Relaxed crystal structures

TlRhO3 (Pnma), relaxed in r2SCAN:
{"group": "Pnma", "cell": {"a": 5.52, "b": 7.806, "c": 5.421}, "sites": [["Tl", "4c", 0.0445, 0.25, 0.9817], ["Rh", "4b", 0, 0, 0.5], ["O", "4c", 0.4404, 0.25, 0.1168], ["O", "8d", 0.2876, 0.068, 0.7107]]}

TlRhO3 (Fd-3m), relaxed in r2SCAN:
{"group": "Fd-3m", "origin": 2, "cell": {"a": 10.11}, "sites": [["Tl", "16d", 0.5, 0.5, 0.5], ["Rh", "16c", 0, 0, 0], ["O", "48f", 0.3298, 0.125, 0.125]]}

BiRhO3 (Fd-3m), relaxed in r2SCAN:
{"group": "Fd-3m", "origin": 2, "cell": {"a": 10.157}, "sites": [["Bi", "16d", 0.5, 0.5, 0.5], ["Rh", "16c", 0, 0, 0], ["O", "48f", 0.3319, 0.125, 0.125]]}

PbRhO3 (Fd-3m), relaxed in r2SCAN:
{"group": "Fd-3m", "origin": 2, "cell": {"a": 10.16}, "sites": [["Pb", "16d", 0.5, 0.5, 0.5], ["Rh", "16c", 0, 0, 0], ["O", "48f", 0.3282, 0.125, 0.125]]}

PbRhO3 (Cmcm), relaxed in r2SCAN:
{"group": "Cmcm", "cell": {"a": 3.193, "b": 10.219, "c": 7.549}, "sites": [["Pb", "4c", 0, 0.264, 0.25], ["Rh", "4a", 0, 0, 0], ["O", "4c", 0, 0.9357, 0.25], ["O", "8f", 0, 0.3777, 0.5365]]}

TlRhO3 (Cmcm), relaxed in r2SCAN:
{"group": "Cmcm", "cell": {"a": 3.155, "b": 10.036, "c": 7.344}, "sites": [["Tl", "4c", 0, 0.2586, 0.25], ["Rh", "4a", 0, 0, 0], ["O", "4c", 0, 0.9266, 0.25], ["O", "8f", 0, 0.373, 0.5432]]}

BaRhO3 (P63/mmc), relaxed in PBEsol:
{"group": "P6_3/mmc", "cell": {"a": 5.686, "c": 9.596}, "sites": [["Ba", "2a", 0, 0, 0], ["Ba", "2d", "1/3", "2/3", 0.75], ["Rh", "4f", "1/3", "2/3", 0.1142], ["O", "6g", 0.5, 0, 0], ["O", "6h", 0.1812, 0.3624, 0.25]]}

BaRhO3 (Pnma), relaxed in PBEsol:
{"group": "Pnma", "cell": {"a": 5.062, "b": 5.717, "c": 9.789}, "sites": [["Ba", "4c", 0.2474, 0.25, 0.5843], ["Rh", "4c", 0.0865, 0.25, 0.2499], ["O", "4c", 0.3389, 0.25, 0.092], ["O", "8d", 0.3384, 0.0162, 0.3294]]}

SrRhO3 (Pnma), relaxed in PBEsol:
{"group": "Pnma", "cell": {"a": 5.091, "b": 5.531, "c": 9.262}, "sites": [["Sr", "4c", 0.2519, 0.25, 0.5845], ["Rh", "4c", 0.1181, 0.25, 0.2495], ["O", "4c", 0.3718, 0.25, 0.0843], ["O", "8d", 0.3709, 0.0098, 0.333]]}

PbRhO3 (Pnma), relaxed in PBEsol:
{"group": "Pnma", "cell": {"a": 5.112, "b": 5.659, "c": 9.387}, "sites": [["Pb", "4c", 0.2696, 0.25, 0.5756], ["Rh", "4c", 0.1209, 0.25, 0.2489], ["O", "4c", 0.3765, 0.25, 0.0877], ["O", "8d", 0.3768, 0.0227, 0.3407]]}

BaRhO3 (Pnma), relaxed in r2SCAN:
{"group": "Pnma", "cell": {"a": 5.204, "b": 5.763, "c": 9.848}, "sites": [["Ba", "4c", 0.2479, 0.25, 0.5844], ["Rh", "4c", 0.0944, 0.25, 0.2498], ["O", "4c", 0.3472, 0.25, 0.0951], ["O", "8d", 0.3465, 0.0211, 0.3278]]}
